Relaxed point defects in Cu2SiZnTe4 (I-4)

Each is one defect in a periodic cell, named by the atoms that it adds and removes. Nearby atoms may have rearranged, and its site needn't be the most stable one. Unless it was free, the lattice is the bulk crystal's, which may come from another functional.

Zn in place of one Te atom (Cu12Si6Te23Zn7, charge -2), relaxed in r2SCAN:
48
Lattice="2.9925 -8.9774 -5.9359 2.9925 8.9774 -5.9359 8.9774 -2.9925 5.9359" pbc="T T T"
Cu 5.982 0.003 -11.861
Cu 6.032 -3.132 -9.008
Zn 8.921 -0.07 -8.919
Cu 5.918 3.011 -8.889
Te 7.368 -1.573 -7.454
Te 4.49 -4.466 -7.422
Te 4.473 1.508 -7.416
Si 5.955 -6.002 -5.964
Cu 8.93 -2.992 -5.945
Si 11.897 0.014 -5.948
Si 6.028 0.059 -5.904
Si 5.947 5.946 -5.913
Cu 3.091 3.057 -5.847
Zn 7.679 1.467 -4.854
Te 7.439 -4.506 -4.471
Te 4.396 -1.465 -4.538
Te 10.259 -1.303 -4.457
Te 4.421 -7.419 -4.441
Te 13.514 -4.491 -4.394
Te 4.715 4.387 -4.372
Cu 8.93 -5.951 -3
Zn 5.915 -2.914 -2.981
Zn 11.872 -2.907 -2.995
Cu 3.016 0.005 -2.972
Cu 8.919 5.951 -2.978
Cu 8.811 0.375 -2.935
Zn 6.986 1.985 -2.519
Te 4.473 1.562 -1.562
Te 7.496 -7.467 -1.532
Te 4.433 -4.504 -1.481
Te 10.39 -4.489 -1.482
Te 1.547 -1.464 -1.462
Te 7.534 -1.388 -1.517
Te 10.366 -10.519 -1.449
Te 10.497 1.518 -1.375
Te 7.514 4.446 -1.434
Cu 6.038 -5.952 -0.056
Cu 11.919 -5.997 -0.037
Si 8.955 -2.956 0.009
Cu 5.954 0.068 -0.047
Si 9.035 3.066 0.056
Te 10.449 -7.518 1.446
Te 7.427 -4.455 1.444
Te 4.512 -1.527 1.426
Te 10.511 -1.506 1.475
Te 7.458 1.581 1.468
Zn 8.958 -5.951 2.967
Zn 8.938 -0.015 2.969

Zn in place of one Te atom (Cu12Si6Te23Zn7, charge -4), relaxed in r2SCAN:
48
Lattice="2.9925 -8.9774 -5.9359 2.9925 8.9774 -5.9359 8.9774 -2.9925 5.9359" pbc="T T T"
Cu 5.96 0.062 -11.789
Cu 5.986 -3.08 -8.909
Zn 8.904 -0.006 -8.839
Cu 5.925 3.04 -8.677
Te 4.512 -4.569 -7.423
Te 7.379 -1.597 -7.377
Te 4.463 1.439 -7.296
Si 6.028 -6.347 -6.094
Si 11.936 -0.042 -5.884
Cu 8.852 -3.037 -5.827
Si 5.905 -0.118 -5.798
Cu 3.055 2.97 -5.765
Cu 8.808 2.385 -4.855
Te 4.235 -1.672 -4.632
Te 7.354 -4.645 -4.483
Te 13.487 -4.535 -4.416
Te 10.42 -1.476 -4.424
Te 4.666 4.585 -4.449
Te 4.324 -7.42 -4.265
Zn 7.012 0.862 -4.001
Zn 6.828 3.204 -3.539
Cu 9.258 0.444 -3.205
Zn 5.921 -2.924 -3.077
Cu 3.116 0.018 -3.07
Cu 8.792 -6.065 -2.913
Zn 11.9 -3.059 -2.862
Zn 11.999 3.056 -2.827
Te 4.915 1.599 -2.156
Te 7.515 -1.111 -2.019
Te 10.435 -10.438 -1.461
Te 10.293 -4.585 -1.461
Te 1.592 -1.291 -1.454
Te 4.48 -4.421 -1.368
Te 7.526 4.616 -1.385
Te 10.504 1.52 -1.269
Te 7.358 -7.481 -1.225
Cu 6.004 0.135 -0.306
Cu 11.799 -6.19 -0.13
Si 8.689 -2.951 -0.119
Si 3.024 -2.849 -0.028
Si 8.942 3.053 0.051
Te 10.417 -1.617 1.431
Te 4.591 -1.36 1.383
Te 7.365 1.551 1.421
Te 10.436 -7.571 1.559
Te 7.401 -4.578 1.623
Zn 8.997 0.021 2.864
Cu 5.97 -2.914 2.958

Zn in place of one Te atom (Cu12Si6Te23Zn7, charge -1, atomic moments summing to 0.5 μB), relaxed in r2SCAN:
48
Lattice="2.9925 -8.9774 -5.9359 2.9925 8.9774 -5.9359 8.9774 -2.9925 5.9359" pbc="T T T"
Cu 5.978 0.001 -11.853
Cu 6.016 -3.164 -9.021
Zn 8.911 -0.065 -8.936
Cu 5.924 3.004 -8.907
Te 7.375 -1.607 -7.499
Te 4.507 -4.485 -7.416
Te 4.463 1.512 -7.44
Si 5.991 -6.002 -5.97
Si 6.038 0.034 -6.007
Cu 8.922 -2.978 -5.942
Si 11.899 0.022 -5.921
Si 5.94 5.948 -5.9
Cu 3.075 3.041 -5.847
Zn 7.638 1.402 -4.869
Te 4.443 -7.409 -4.466
Te 7.462 -4.521 -4.472
Te 4.446 -1.437 -4.548
Te 13.506 -4.496 -4.385
Te 10.244 -1.291 -4.445
Te 4.713 4.368 -4.373
Cu 8.92 -5.974 -2.968
Zn 5.923 -2.953 -2.996
Zn 11.859 -2.913 -3.001
Cu 3.014 -0.006 -2.994
Cu 8.912 5.984 -2.958
Cu 8.796 0.383 -2.935
Zn 6.991 2.091 -2.555
Te 4.482 1.54 -1.575
Te 7.461 -7.478 -1.491
Te 4.418 -4.517 -1.466
Te 10.384 -4.492 -1.477
Te 1.56 -1.455 -1.454
Te 7.521 -1.415 -1.52
Te 10.358 -10.506 -1.426
Te 10.476 1.526 -1.363
Te 7.523 4.47 -1.42
Cu 5.96 0.06 -0.053
Cu 11.938 -5.987 -0.034
Cu 6.067 -5.898 -0.046
Si 8.962 -2.945 -0.002
Si 9.02 3.068 0.074
Te 4.509 -1.524 1.429
Te 10.452 -7.502 1.457
Te 7.455 -4.406 1.486
Te 10.497 -1.513 1.478
Te 7.45 1.568 1.48
Zn 8.974 -5.952 2.998
Zn 8.934 -0.019 2.983

Si in place of one Te atom (Cu12Si7Te23Zn6, charge -1, atomic moments summing to 0.6 μB), relaxed in r2SCAN:
48
Lattice="2.9925 -8.9774 -5.9359 2.9925 8.9774 -5.9359 8.9774 -2.9925 5.9359" pbc="T T T"
Cu 5.996 -3.006 -8.913
Zn 8.966 -0.031 -8.879
Cu 5.971 3.003 -8.889
Te 4.526 -4.469 -7.402
Te 7.418 -1.515 -7.384
Te 4.572 1.52 -7.351
Si 5.985 -5.998 -5.941
Cu 2.998 -2.973 -5.932
Cu 8.982 -2.999 -5.946
Cu 3.01 3.026 -5.933
Si 5.978 5.959 -5.927
Si 6.151 0.119 -5.792
Cu 8.878 2.816 -5.837
Te 4.46 -7.432 -4.453
Te 7.488 -4.527 -4.464
Te 13.489 -4.524 -4.453
Te 4.488 -1.427 -4.492
Te 10.424 -1.417 -4.478
Si 7.582 1.462 -4.52
Te 4.521 4.494 -4.427
Cu 8.885 0.147 -3.093
Zn 6.182 2.744 -3.103
Cu 8.976 -5.976 -2.981
Zn 5.943 -2.987 -2.96
Cu 3.004 -0.007 -2.974
Cu 8.963 5.953 -2.977
Zn 11.99 -2.943 -2.93
Te 10.425 -10.517 -1.475
Te 7.537 -7.459 -1.483
Te 10.419 -4.492 -1.475
Te 1.547 -1.486 -1.473
Te 7.537 -1.43 -1.528
Te 4.444 1.494 -1.485
Te 10.41 1.482 -1.479
Te 7.498 4.475 -1.482
Te 4.457 -4.545 -1.43
Si 8.978 -8.979 -0.018
Si 8.96 -2.973 -0.01
Cu 0.012 -0.006 0.005
Cu 5.983 0 -0.023
Si 8.977 3.017 -0.012
Te 7.426 -4.465 1.416
Te 10.498 -7.522 1.461
Te 4.514 -1.543 1.457
Te 10.503 -1.534 1.46
Te 7.461 1.552 1.454
Zn 8.957 -5.976 2.957
Zn 8.974 -0.001 2.961

Si in place of one Cu atom (Cu11Si7Te24Zn6, charge +3), relaxed in r2SCAN:
48
Lattice="2.9925 -8.9774 -5.9359 2.9925 8.9774 -5.9359 8.9774 -2.9925 5.9359" pbc="T T T"
Cu 5.968 -2.983 -8.905
Si 5.984 2.991 -8.901
Zn 9.041 -0.071 -8.797
Te 4.512 -4.457 -7.436
Te 7.431 -1.55 -7.395
Te 4.484 1.507 -7.397
Si 6.013 -5.89 -5.988
Si 11.964 -0.122 -5.984
Cu 3.058 -2.979 -5.932
Cu 8.987 -3.018 -5.938
Cu 14.914 -2.995 -5.941
Si 6.079 -0.012 -5.899
Cu 8.987 2.938 -5.941
Si 5.885 6.006 -5.872
Te 4.473 -7.473 -4.478
Te 7.542 -4.555 -4.46
Te 13.489 -4.552 -4.48
Te 4.458 -1.389 -4.475
Te 10.413 -1.45 -4.472
Te 7.51 1.48 -4.436
Te 4.44 4.509 -4.425
Zn 11.905 -3.059 -3.074
Zn 6.059 -2.931 -3.091
Cu 9.024 -5.992 -2.965
Cu 2.984 0.026 -2.96
Cu 8.95 -0.006 -2.96
Zn 5.985 2.995 -2.909
Zn 11.886 3.049 -2.872
Te 10.458 -10.524 -1.525
Te 4.479 -4.488 -1.465
Te 7.502 -1.477 -1.463
Te 1.537 -1.443 -1.46
Te 10.399 1.455 -1.466
Te 7.537 4.52 -1.468
Te 7.592 -7.463 -1.449
Te 10.45 -4.527 -1.447
Te 4.409 1.471 -1.434
Si 8.98 -2.992 -0.023
Cu 5.982 0.008 0.008
Cu 11.96 0.04 0.006
Si 8.961 2.988 -0.011
Te 7.448 -4.452 1.428
Te 4.516 -1.554 1.448
Te 10.516 -1.555 1.437
Te 7.454 1.542 1.45
Te 10.502 -7.494 1.453
Cu 5.983 -3.013 2.946
Zn 8.988 0.003 2.897

Zn in place of one Cu atom (Cu31Si16Te64Zn17, charge +1), relaxed in r2SCAN:
128
Lattice="0 -11.9699 -11.8717 -11.9699 0 -11.8717 11.9699 0 -11.8717" pbc="T T T"
Te -1.448 -10.445 -31.127
Te -4.464 -10.524 -28.208
Te 1.52 -10.522 -28.206
Te -1.519 -7.435 -28.207
Zn -0.002 -8.981 -26.71
Zn 5.976 -8.981 -26.711
Cu 2.989 -5.989 -26.707
Te -7.518 -10.503 -25.21
Te -1.542 -10.498 -25.207
Te 4.439 -10.495 -25.206
Te -4.447 -7.462 -25.205
Te 1.542 -7.466 -25.206
Te -1.542 -4.524 -25.208
Si -2.991 -8.981 -23.745
Si 2.99 -8.98 -23.737
Si 8.955 -8.953 -23.705
Cu 0.001 -5.997 -23.749
Si 3.017 -3.019 -23.705
Te -4.507 -10.428 -22.273
Te 1.471 -10.429 -22.274
Te 7.441 -10.426 -22.271
Te -7.459 -7.531 -22.274
Te -1.474 -7.534 -22.276
Te 4.508 -7.526 -22.275
Te 1.469 -4.452 -22.27
Te -4.512 -4.442 -22.272
Te -10.449 -10.397 -22.222
Te -1.525 -1.573 -22.222
Cu -5.981 -8.98 -20.776
Cu 0 -8.981 -20.776
Cu 5.976 -8.97 -20.766
Cu 11.952 -8.961 -20.755
Zn -2.988 -5.994 -20.78
Zn 2.996 -5.992 -20.767
Zn 8.973 -5.98 -20.768
Cu 0.015 -3.006 -20.758
Cu 5.991 -3 -20.767
Zn 8.939 -11.927 -20.725
Zn 3.027 -0.041 -20.724
Te -1.451 -10.452 -19.274
Te 4.532 -10.454 -19.273
Te -7.429 -10.446 -19.261
Te -10.513 -7.499 -19.267
Te -4.535 -7.503 -19.274
Te 1.448 -7.508 -19.272
Te 7.435 -7.503 -19.269
Te -7.434 -4.469 -19.273
Te -1.457 -4.472 -19.267
Te 4.534 -4.468 -19.268
Te -4.542 -1.524 -19.262
Te 1.448 -1.526 -19.255
Si 5.983 -11.962 -17.803
Cu -8.977 -8.978 -17.806
Cu -2.991 -8.978 -17.818
Cu 2.998 -8.975 -17.818
Cu 8.972 -8.972 -17.805
Si -5.984 -5.987 -17.806
Si 0.009 -5.984 -17.809
Si 5.985 -5.986 -17.805
Si 11.961 -5.988 -17.808
Cu -2.991 -2.994 -17.807
Cu 2.999 -3 -17.804
Si 0 -0.001 -17.79
Si 5.988 -0.009 -17.803
Te 1.525 -10.528 -16.352
Te -4.472 -10.514 -16.343
Te -7.504 -7.432 -16.335
Te -1.524 -7.426 -16.348
Te 4.465 -7.435 -16.34
Te -10.447 -4.545 -16.347
Te -4.465 -4.541 -16.336
Te 1.518 -4.537 -16.335
Te 7.502 -4.536 -16.341
Te -7.498 -1.456 -16.343
Te -1.521 -1.45 -16.334
Te 4.464 -1.446 -16.336
Cu 3.006 -11.96 -14.853
Zn 0.042 -8.943 -14.893
Zn 11.925 -3.028 -14.889
Cu 8.963 -0.013 -14.855
Zn 5.99 -8.975 -14.849
Cu -2.989 -5.983 -14.836
Cu 2.999 -5.981 -14.842
Cu 8.969 -5.992 -14.843
Zn -5.974 -2.991 -14.842
Zn 0.002 -2.991 -14.839
Zn 5.98 -2.996 -14.848
Cu -2.992 -0.002 -14.834
Cu 2.99 -0.001 -14.834
Te -1.577 -10.44 -13.384
Te -10.393 -1.531 -13.382
Te -4.439 -7.463 -13.339
Te 1.539 -7.448 -13.337
Te -7.529 -4.508 -13.34
Te -1.542 -4.507 -13.336
Te 4.446 -4.509 -13.335
Te -4.44 -1.477 -13.333
Te 1.541 -1.474 -13.335
Te 7.519 -1.467 -13.338
Si 3.016 -8.959 -11.901
Cu -5.984 -5.986 -11.878
Cu 0 -5.976 -11.879
Cu 5.985 -5.986 -11.878
Si -2.99 -2.993 -11.865
Si 2.992 -2.992 -11.873
Si 8.952 -3.013 -11.899
Cu -5.973 -0.001 -11.876
Cu 0 -0.002 -11.877
Cu 5.974 -0.002 -11.877
Te -1.47 -7.518 -10.399
Te -4.51 -4.444 -10.403
Te 1.473 -4.44 -10.405
Te -7.444 -1.543 -10.398
Te -1.472 -1.545 -10.403
Te 4.507 -1.545 -10.403
Zn 2.99 -5.979 -8.909
Cu -0.001 -2.993 -8.905
Cu 5.981 -2.992 -8.904
Zn -2.988 -0.003 -8.909
Zn 2.99 0 -8.909
Te -1.449 -4.464 -7.4
Te -4.533 -1.517 -7.402
Te 1.451 -1.522 -7.405
Cu -2.999 -2.998 -5.948
Cu 2.993 -2.994 -5.946
Si 0 -0.002 -5.95
Te -1.527 -1.445 -4.481
Zn -0.001 0 -0.005

Si in place of one Zn atom (Cu32Si17Te64Zn15, charge +2), relaxed in r2SCAN:
128
Lattice="0 -11.9699 -11.8717 -11.9699 0 -11.8717 11.9699 0 -11.8717" pbc="T T T"
Te -1.454 -10.438 -31.155
Cu -2.994 -9 -29.672
Te -4.487 -10.515 -28.202
Te 1.523 -10.497 -28.182
Te -1.52 -7.45 -28.179
Cu -2.983 -11.967 -26.733
Cu 3.006 -11.968 -26.686
Si 0.002 -8.974 -26.719
Cu -3.007 -5.978 -26.685
Te -7.539 -10.499 -25.199
Te -1.514 -10.485 -25.23
Te 4.474 -10.5 -25.211
Te 1.516 -7.461 -25.231
Te -4.472 -7.448 -25.209
Te -1.546 -4.483 -25.215
Cu -0.031 -5.979 -23.763
Si 3.026 -9.044 -23.713
Si -3.025 -8.906 -23.711
Te -10.502 -10.426 -22.284
Te -4.503 -10.427 -22.287
Te 1.468 -10.431 -22.258
Te 7.459 -10.419 -22.278
Te -7.459 -7.53 -22.278
Te -1.468 -7.516 -22.26
Te 4.502 -7.523 -22.287
Te 1.472 -4.46 -22.287
Te -4.516 -4.439 -22.272
Te -1.47 -1.54 -22.277
Zn -8.979 -11.963 -20.805
Zn -2.985 -11.963 -20.764
Cu -5.992 -8.978 -20.771
Cu -0.002 -8.973 -20.76
Cu 5.993 -8.971 -20.77
Zn -3.002 -5.966 -20.764
Zn 2.984 -5.99 -20.762
Cu 0.002 -2.998 -20.779
Te -7.45 -10.454 -19.266
Te -1.452 -10.445 -19.267
Te 4.537 -10.444 -19.266
Te -10.512 -7.508 -19.286
Te -4.535 -7.503 -19.27
Te 1.451 -7.505 -19.265
Te 7.453 -7.495 -19.267
Te -7.436 -4.46 -19.272
Te -1.447 -4.462 -19.265
Te 4.545 -4.474 -19.276
Te -4.531 -1.515 -19.272
Te 1.461 -1.508 -19.268
Si -5.981 -11.959 -17.799
Si 0.006 -11.96 -17.805
Cu -2.99 -8.97 -17.811
Cu 2.991 -8.979 -17.809
Cu -8.968 -8.946 -17.803
Si -5.978 -5.971 -17.814
Si -0.004 -5.989 -17.803
Si 5.983 -5.992 -17.799
Cu -3.003 -3.001 -17.819
Cu 2.996 -3.003 -17.819
Si -0.059 -0.03 -17.841
Te -4.457 -10.519 -16.339
Te 1.52 -10.517 -16.337
Te -7.481 -7.432 -16.333
Te -1.519 -7.433 -16.337
Te 4.458 -7.43 -16.336
Te -10.448 -4.508 -16.341
Te -4.463 -4.536 -16.337
Te 1.525 -4.543 -16.348
Te 7.515 -4.532 -16.347
Te -1.52 -1.469 -16.338
Te -7.505 -1.444 -16.336
Te 4.455 -1.445 -16.344
Cu -8.987 -5.98 -14.868
Zn -5.983 -2.991 -14.851
Cu -2.989 -11.964 -14.836
Cu 2.99 -11.966 -14.841
Zn -5.947 -8.965 -14.837
Zn 0.001 -8.975 -14.843
Zn 5.949 -8.983 -14.838
Cu -2.989 -5.984 -14.841
Cu 2.988 -5.985 -14.835
Zn 0.013 -3.02 -14.847
Zn 5.986 -2.99 -14.826
Te -1.54 -10.492 -13.339
Te 1.54 -7.457 -13.339
Te -4.431 -7.45 -13.327
Te -7.533 -4.523 -13.335
Te -1.54 -4.511 -13.34
Te 4.437 -4.508 -13.339
Te -10.43 -1.467 -13.34
Te -4.435 -1.456 -13.334
Te 1.547 -1.494 -13.342
Te 7.534 -1.47 -13.338
Cu -0.004 -11.968 -11.884
Si -2.984 -8.98 -11.873
Si 2.986 -8.97 -11.874
Cu -5.975 -5.981 -11.876
Cu 0.006 -5.982 -11.884
Cu 5.969 -5.968 -11.866
Si -8.986 -2.993 -11.882
Si -2.984 -2.989 -11.881
Si 3.006 -2.995 -11.858
Si 8.967 -2.983 -11.858
Cu -5.995 0 -11.876
Cu 0.034 -0.001 -11.888
Cu 6.002 -0.012 -11.867
Te -1.465 -7.525 -10.414
Te -4.507 -4.428 -10.406
Te 1.472 -4.438 -10.406
Te -7.462 -1.554 -10.408
Te -1.473 -1.522 -10.415
Te 4.517 -1.539 -10.401
Cu 0.003 -8.974 -8.919
Zn -2.986 -5.989 -8.933
Zn 3.006 -5.971 -8.919
Cu -5.985 -2.992 -8.905
Cu 0.001 -2.981 -8.909
Cu 5.986 -2.988 -8.9
Zn 3.008 -0.008 -8.891
Zn 8.966 -0.005 -8.918
Te -1.457 -4.471 -7.397
Te -4.546 -1.508 -7.406
Te 1.449 -1.513 -7.398
Si 0.064 -5.949 -5.969
Cu -2.993 -2.978 -5.951
Cu 3.007 -2.975 -5.952
Si 5.981 -0.008 -5.94
Te -1.527 -1.434 -4.478
Zn -0.012 -2.957 -2.978

Cu in place of one Zn atom (Cu33Si16Te64Zn15, charge -1), relaxed in r2SCAN:
128
Lattice="0 -11.9699 -11.8717 -11.9699 0 -11.8717 11.9699 0 -11.8717" pbc="T T T"
Zn -2.974 -11.958 -32.635
Cu 0.002 -8.978 -32.633
Te -1.44 -10.456 -31.125
Si -5.981 -11.964 -29.673
Cu -2.965 -8.955 -29.663
Cu 2.973 -9.003 -29.659
Si 0.039 -11.949 -29.646
Si -0.034 -6.01 -29.648
Te -4.455 -10.524 -28.21
Te 1.475 -10.481 -28.161
Te -1.47 -7.48 -28.161
Cu -2.981 -11.96 -26.691
Cu 2.981 -11.955 -26.727
Zn -5.967 -8.975 -26.711
Cu 0.004 -8.984 -26.707
Zn 5.971 -8.981 -26.711
Cu -2.972 -6.007 -26.727
Cu 2.973 -5.997 -26.689
Zn 0.006 -3.008 -26.715
Te -1.506 -10.454 -25.259
Te 1.503 -7.506 -25.257
Te -7.524 -10.493 -25.21
Te 4.436 -10.492 -25.201
Te -4.433 -7.464 -25.2
Te -1.539 -4.523 -25.209
Cu -0.028 -11.95 -23.773
Si -2.969 -9.02 -23.77
Si 2.97 -8.94 -23.77
Cu 0.025 -6.011 -23.769
Cu 5.983 -11.967 -23.748
Si -8.974 -8.98 -23.738
Si 8.978 -8.976 -23.738
Cu -5.979 -5.99 -23.748
Si -2.984 -2.997 -23.748
Si 2.995 -2.996 -23.738
Te -10.495 -10.425 -22.27
Te -4.516 -10.426 -22.272
Te 1.472 -10.42 -22.294
Te 7.464 -10.429 -22.27
Te -7.462 -7.527 -22.271
Te -1.475 -7.539 -22.293
Te 4.517 -7.532 -22.274
Te -4.506 -4.441 -22.274
Te 1.473 -4.448 -22.281
Te -1.474 -1.545 -22.271
Zn 2.981 -11.955 -20.794
Cu -5.989 -8.981 -20.77
Cu 0 -8.979 -20.786
Cu 5.99 -8.977 -20.77
Zn -8.99 -5.996 -20.764
Zn -2.98 -6 -20.792
Zn 3.001 -5.987 -20.788
Zn 8.977 -5.982 -20.77
Cu 0.004 -2.998 -20.776
Cu 5.985 -2.994 -20.773
Zn 2.991 -0.004 -20.768
Te -7.441 -10.451 -19.262
Te -1.45 -10.453 -19.276
Te 4.534 -10.455 -19.275
Te -10.523 -7.503 -19.254
Te -4.535 -7.5 -19.275
Te 1.451 -7.502 -19.278
Te 7.444 -7.508 -19.263
Te -7.433 -4.471 -19.273
Te -1.451 -4.473 -19.275
Te 4.534 -4.469 -19.269
Te -4.534 -1.513 -19.273
Te 1.448 -1.521 -19.271
Cu -2.994 -8.979 -17.817
Cu 2.994 -8.976 -17.817
Si -5.988 -5.992 -17.8
Si 0.004 -5.985 -17.808
Si 5.992 -5.986 -17.808
Cu -2.986 -2.989 -17.815
Cu 2.994 -2.991 -17.813
Si 5.981 -0.004 -17.807
Te -4.471 -10.52 -16.34
Te 1.518 -10.522 -16.341
Te -7.515 -7.432 -16.335
Te -1.519 -7.434 -16.341
Te 4.472 -7.437 -16.34
Te -10.453 -4.544 -16.345
Te -4.467 -4.534 -16.341
Te 1.518 -4.534 -16.337
Te 7.511 -4.546 -16.336
Te -7.504 -1.452 -16.342
Te -1.516 -1.443 -16.343
Te 4.463 -1.445 -16.335
Zn 5.989 -2.995 -14.853
Zn 0.001 -8.977 -14.841
Cu -2.993 -5.983 -14.838
Cu 2.997 -5.985 -14.839
Zn -5.985 -2.993 -14.836
Zn -0.003 -2.979 -14.842
Cu -8.976 -0.002 -14.838
Cu 8.975 -0.001 -14.839
Te -1.541 -10.496 -13.334
Te -4.444 -7.463 -13.337
Te 1.544 -7.459 -13.333
Te -7.532 -4.511 -13.337
Te -1.541 -4.508 -13.334
Te 4.449 -4.51 -13.335
Te -10.427 -1.479 -13.334
Te -4.441 -1.474 -13.336
Te 1.543 -1.465 -13.336
Te 7.524 -1.477 -13.334
Cu -5.988 -5.987 -11.878
Cu -0.001 -5.985 -11.873
Si -2.994 -2.991 -11.868
Si 2.988 -2.991 -11.877
Cu -11.967 -0.002 -11.873
Cu -5.982 -0.001 -11.876
Te -1.473 -7.531 -10.397
Te -4.513 -4.445 -10.405
Te 1.476 -4.443 -10.4
Te -7.459 -1.542 -10.402
Te -1.473 -1.541 -10.412
Te 4.507 -1.545 -10.403
Cu -0.004 -2.991 -8.906
Cu 5.986 -2.992 -8.903
Zn -2.997 0 -8.916
Te -1.446 -4.469 -7.401
Te -4.532 -1.519 -7.398
Te 1.451 -1.513 -7.407
Cu -2.99 -2.999 -5.942
Cu 2.988 -2.997 -5.945
Si -0.003 -0.002 -5.937
Te -1.517 -1.452 -4.464

One Cu vacancy (Cu31Si16Te64Zn16, charge -1), relaxed in r2SCAN:
127
Lattice="0 -11.9699 -11.8717 -11.9699 0 -11.8717 11.9699 0 -11.8717" pbc="T T T"
Te -1.447 -10.457 -31.176
Si 0.004 -11.968 -29.708
Te -4.464 -10.517 -28.224
Te 1.519 -10.522 -28.226
Te -1.518 -7.437 -28.224
Cu -2.992 -11.969 -26.721
Cu 2.995 -11.968 -26.72
Zn -5.986 -8.985 -26.713
Zn 0.003 -8.978 -26.724
Cu -2.985 -5.984 -26.715
Te -7.532 -10.481 -25.204
Te -1.543 -10.492 -25.213
Te 4.446 -10.493 -25.213
Te -4.439 -7.461 -25.217
Te 1.541 -7.458 -25.212
Te -1.551 -4.505 -25.207
Cu 0.001 -11.968 -23.752
Cu 5.995 -11.966 -23.751
Cu -0.001 -5.979 -23.753
Si -8.97 -8.964 -23.71
Si -2.993 -8.975 -23.743
Si 2.995 -8.976 -23.748
Si -2.998 -3.003 -23.707
Te -10.502 -10.431 -22.37
Te -1.466 -1.535 -22.369
Te -4.514 -10.426 -22.278
Te 1.475 -10.425 -22.276
Te 7.468 -10.419 -22.28
Te -7.433 -7.502 -22.277
Te -1.474 -7.527 -22.275
Te 4.511 -7.531 -22.274
Te -4.538 -4.464 -22.275
Te 1.483 -4.436 -22.288
Zn -2.994 -11.967 -20.775
Zn -9.004 -11.919 -20.841
Cu -5.983 -8.972 -20.774
Cu 0 -8.977 -20.77
Cu 5.986 -8.983 -20.777
Zn -8.971 -5.988 -20.78
Zn -2.997 -5.979 -20.779
Zn 2.987 -5.979 -20.788
Cu -5.988 -2.993 -20.771
Cu -0.025 -2.962 -20.829
Zn -2.957 -0.045 -20.831
Te -7.436 -10.458 -19.286
Te -1.448 -10.454 -19.264
Te 4.533 -10.45 -19.265
Te -10.529 -7.509 -19.293
Te -4.528 -7.503 -19.265
Te 1.452 -7.499 -19.269
Te 7.434 -7.498 -19.28
Te -7.442 -4.462 -19.263
Te -1.439 -4.455 -19.295
Te 4.538 -4.468 -19.28
Te -4.532 -1.507 -19.285
Te 1.453 -1.506 -19.309
Si -5.981 -11.958 -17.808
Si 0 -11.968 -17.783
Cu -8.98 -8.979 -17.832
Cu -2.989 -8.98 -17.802
Cu 2.986 -8.98 -17.801
Cu 8.987 -8.983 -17.836
Si -11.959 -5.986 -17.81
Si -5.984 -5.983 -17.809
Si -0.009 -5.98 -17.812
Si 5.987 -5.983 -17.809
Cu -2.984 -2.985 -17.833
Cu 2.99 -2.979 -17.837
Si -5.986 -0.009 -17.806
Te -7.505 -7.439 -16.353
Te -4.463 -4.526 -16.354
Te 1.52 -4.528 -16.356
Te -1.513 -1.443 -16.353
Te 4.468 -1.448 -16.351
Te -4.455 -10.53 -16.324
Te 1.513 -10.517 -16.317
Te -1.512 -7.434 -16.332
Te 4.47 -7.43 -16.338
Te -10.459 -4.531 -16.33
Te 7.502 -4.535 -16.337
Te -7.516 -1.436 -16.323
Zn 0.001 -2.991 -14.851
Cu -2.965 -11.94 -14.791
Zn -5.978 -8.972 -14.846
Zn -0.043 -9.004 -14.794
Cu -8.974 -5.987 -14.847
Cu -2.996 -5.979 -14.847
Cu 2.987 -5.981 -14.845
Zn -11.929 -2.962 -14.794
Zn -5.991 -2.996 -14.846
Zn 5.99 -2.981 -14.839
Cu -9.009 -0.023 -14.795
Te -1.516 -10.514 -13.251
Te 1.551 -7.461 -13.338
Te -4.457 -7.442 -13.339
Te -7.51 -4.526 -13.339
Te -1.539 -4.508 -13.342
Te 4.439 -4.504 -13.346
Te -10.454 -1.453 -13.252
Te -4.444 -1.473 -13.342
Te 1.545 -1.473 -13.34
Te 7.532 -1.485 -13.329
Si -2.991 -8.98 -11.91
Cu -5.983 -5.985 -11.869
Cu 0.004 -5.988 -11.88
Cu 5.986 -5.983 -11.894
Si -8.976 -2.987 -11.912
Si -2.993 -2.991 -11.877
Si 2.995 -2.991 -11.869
Cu -5.992 0 -11.882
Te -1.482 -7.53 -10.416
Te -4.509 -4.436 -10.402
Te 1.474 -4.438 -10.401
Te -7.464 -1.549 -10.413
Te -1.476 -1.541 -10.405
Te 4.514 -1.539 -10.404
Cu 0.029 -9.004 -8.957
Zn -2.983 -5.987 -8.915
Cu -5.984 -2.984 -8.906
Cu -0.002 -2.989 -8.898
Zn 2.994 0 -8.902
Te -1.451 -4.467 -7.395
Te -4.531 -1.517 -7.394
Te 1.447 -1.512 -7.392
Cu -2.983 -2.985 -5.928
Cu 2.989 -2.986 -5.929
Te -1.515 -1.446 -4.443
